Rh7Pt5 (C2/m)

The starting structure is a guess, made by putting other elements into another crystal's structure, and relaxing or resizing it with learned potentials.

Method
Our DFT code relaxed the cell in r2SCAN, with our DFT code's soft PAW datasets, plane waves to 500 eV, Gaussian smearing of 0.1 eV. A copy was also relaxed with PBEsol (our DFT code), the machine-learned potential PET-MAD-S 1.6 and the hybrid HSE06 (our DFT code).

Computing times, on virtual CPUs of a shared AMD EPYC server
Method | k-points | One run
r2SCAN (our DFT code) | 9×9×4 | 83 s on 2 CPUs
r2SCAN (VASP) | 9×9×4 | not given
PBEsol (our DFT code) | 9×9×4 | 1.7 min on 1 CPU
r2SCAN+rVV10 (our DFT code) | 9×9×4 | 67 s on 4 CPUs
HSE06 (our DFT code) | 9×9×4 | 85 s on 16 CPUs
PET-MAD-S 1.6 | n/a | under 1 s on 1 CPU
One run is the wall time to compute the 12-atom cell from scratch, at fixed geometry with those k-points, plus any analysis of its bands, orbitals and charges, which differs between methods.

HSE06 tends to make a metal's bands too wide and its moments too large, so a GGA is often nearer to measurement. The density of states is a broadened average over interpolated bands, and can be 20% or more from the value at the Fermi level itself.

Structure
The crystal is monoclinic (C2/m). Its primitive cell in POSCAR format:
Rh7Pt5
1.0
5.7935 -1.9246 0.0056
5.7935 1.9246 0.0056
-3.8766 0 7.726
Rh Pt
7 5
Direct
0 0 0
0.0835 0.0835 0.7465
0.9165 0.9165 0.2535
0.1684 0.1684 0.5005
0.8316 0.8316 0.4995
0.2515 0.2515 0.2532
0.7485 0.7485 0.7468
0.5 0.5 0.5
0.3337 0.3337 0.0003
0.6663 0.6663 0.9997
0.4153 0.4153 0.7479
0.5847 0.5847 0.2521

Stability
At 0 K, PBEsol finds no imaginary vibration at the zone centre.

Properties
Method | Formation energy (eV/atom) | Bulk modulus (GPa) | Density of states within 0.4 eV of E_F (states/eV per atom) | Shear modulus (GPa)
r2SCAN | −0.025 | n/a | 1.52 | n/a
PBEsol | −0.022 | 293 | 1.54 | 136
PET-MAD-S 1.6 | −0.080 | 244 | n/a | 112
HSE06 | −0.019 | n/a | 1.10 | n/a